Relaxed structures: I4/mcm Co2B(101) on Fm-3m Al(111)

3 cells of Co2B(101) on 7 of Al(111), with [010] along [1-21]; the film is strained by +1.1% and −0.9% in the plane and −0.1% along its normal. The learned potential PET-MAD placed the film on the substrate, for up to three pairs of terminations. DFT then relaxed up to 6 Å on each side of the interface, with the rest of the substrate held and the rest of the film rigid, and the same atoms of each slab alone.

The interface (42 Al, 21 B and 42 Co atoms), relaxed in r2SCAN+rVV10:
105
Lattice="0 4.8717 0 -9.8444 -2.4359 0 0 0 38.4" pbc="T T F"
Al -8.44 -1.633 7.519
Al -7.034 0.803 7.519
Al -4.221 0.803 7.519
Al -1.408 0.803 7.519
Al -5.627 3.239 7.519
Al -2.814 3.239 7.519
Al -0.002 3.239 7.519
Al -9.843 -0.816 9.837
Al -7.03 -0.816 9.837
Al -4.217 -0.816 9.837
Al -8.437 1.62 9.837
Al -5.624 1.62 9.837
Al -2.811 1.62 9.837
Al -1.405 4.056 9.837
Al -8.438 0 12.134
Al -5.625 0 12.134
Al -2.813 0 12.134
Al 0 0 12.134
Al -7.032 2.436 12.134
Al -4.219 2.436 12.134
Al -1.406 2.436 12.134
Al -8.438 -1.624 14.43
Al -7.032 0.812 14.43
Al -4.219 0.812 14.43
Al -1.406 0.812 14.43
Al -5.625 3.248 14.43
Al -2.813 3.248 14.43
Al 0 3.248 14.43
Al -4.199 -0.803 16.722
Al -5.551 1.659 16.75
Al -9.821 -0.796 16.753
Al -7.039 -0.767 16.758
Al -8.431 1.612 16.763
Al -2.791 1.65 16.759
Al -1.371 4.041 16.772
Al -2.764 0.044 18.922
Al -7.023 2.453 18.877
Al -5.521 -0.12 18.972
Al -9.796 2.332 19.013
Al -1.542 2.418 19.117
Al -8.166 -0.037 19.484
Al -4.427 2.223 19.588
Co -6.476 1.245 20.742
Co -9.835 -1.059 20.782
Co -3.189 3.711 20.818
B -7.911 2.89 21.045
Co -5.935 -1.205 21.094
B -4.573 0.406 21.076
Co -2.616 1.268 21.15
Co -9.209 1.324 21.224
B -1.31 2.925 21.224
Co -7.884 -0.333 22.302
Co -4.609 2.087 22.313
Co -1.341 -0.306 22.369
B -9.221 -1.944 22.533
B -5.936 0.435 22.546
B -2.651 2.89 22.592
Co -4.021 -0.343 22.884
Co -7.295 2.092 22.85
Co -0.732 2.088 22.939
Co -6.03 -1.146 23.928
Co -9.291 1.307 23.939
Co -2.756 1.293 23.943
B -7.355 0.47 24.194
B -0.812 0.464 24.24
B -4.087 2.902 24.2
Co -8.687 -1.137 24.449
Co -5.417 1.293 24.45
Co -2.14 3.727 24.475
Co -4.147 -0.35 25.543
Co -7.429 2.086 25.543
Co -0.866 2.086 25.543
B -8.763 0.471 25.804
B -2.2 0.471 25.804
B -5.481 2.907 25.804
Co -6.816 -0.35 26.066
Co -3.534 2.086 26.066
Co -0.253 4.522 26.066
Co -8.831 -1.144 27.147
Co -5.549 1.292 27.147
Co -2.268 3.727 27.147
B -3.602 0.471 27.408
B -6.883 2.907 27.408
B -0.32 2.907 27.408
Co -4.936 -1.144 27.67
Co -8.217 1.292 27.67
Co -1.655 1.292 27.67
Co -6.951 -0.35 28.75
Co -3.67 2.086 28.75
Co -0.388 4.522 28.75
B -8.285 -1.965 29.012
B -5.004 0.471 29.012
B -1.722 2.907 29.012
Co -9.619 -0.35 29.274
Co -3.056 -0.35 29.274
Co -6.338 2.086 29.274
Co -5.071 -1.144 30.354
Co -8.353 1.292 30.354
Co -1.79 1.292 30.354
B -9.687 -1.965 30.616
B -6.406 0.471 30.616
B -3.124 2.907 30.616
Co -7.74 -1.144 30.878
Co -4.458 1.292 30.878
Co -1.177 3.727 30.878

The strained slab of I4/mcm Co2B(101) alone (21 B and 42 Co atoms), relaxed in r2SCAN+rVV10:
63
Lattice="0 4.8717 0 -9.8444 -2.4359 0 0 0 24" pbc="T T F"
Co -9.781 -1.112 6.98
Co -6.499 1.324 6.98
Co -3.218 3.76 6.98
B -4.603 0.477 7.261
B -7.885 2.913 7.261
B -1.322 2.913 7.261
Co -5.894 -1.141 7.423
Co -9.176 1.295 7.423
Co -2.613 1.294 7.423
Co -7.881 -0.336 8.504
Co -4.599 2.1 8.504
Co -1.318 4.536 8.504
B -9.208 -1.966 8.768
B -5.927 0.47 8.768
B -2.646 2.906 8.768
Co -3.993 -0.333 9.068
Co -7.274 2.103 9.068
Co -0.711 2.103 9.068
Co -6.005 -1.137 10.135
Co -9.286 1.299 10.135
Co -2.724 1.299 10.135
B -7.349 0.471 10.394
B -0.786 0.471 10.394
B -4.068 2.907 10.394
Co -8.681 -1.135 10.653
Co -5.4 1.301 10.653
Co -2.119 3.737 10.653
Co -4.135 -0.344 11.738
Co -7.416 2.092 11.738
Co -0.854 2.092 11.738
B -8.751 0.477 12
B -2.188 0.477 12
B -5.469 2.913 12
Co -6.803 -0.344 12.262
Co -3.522 2.092 12.262
Co -0.24 4.528 12.262
Co -8.818 -1.138 13.342
Co -5.537 1.298 13.342
Co -2.255 3.733 13.342
B -3.59 0.477 13.604
B -6.871 2.913 13.604
B -0.308 2.913 13.604
Co -4.924 -1.138 13.865
Co -8.205 1.298 13.865
Co -1.642 1.298 13.865
Co -6.939 -0.344 14.946
Co -3.657 2.092 14.946
Co -0.376 4.528 14.946
B -8.273 -1.959 15.208
B -4.991 0.477 15.208
B -1.71 2.913 15.208
Co -9.607 -0.344 15.469
Co -3.044 -0.344 15.469
Co -6.326 2.092 15.469
Co -5.059 -1.138 16.55
Co -8.341 1.298 16.55
Co -1.778 1.298 16.55
B -9.675 -1.959 16.812
B -6.393 0.477 16.812
B -3.112 2.913 16.812
Co -7.727 -1.138 17.073
Co -4.446 1.298 17.073
Co -1.165 3.733 17.073
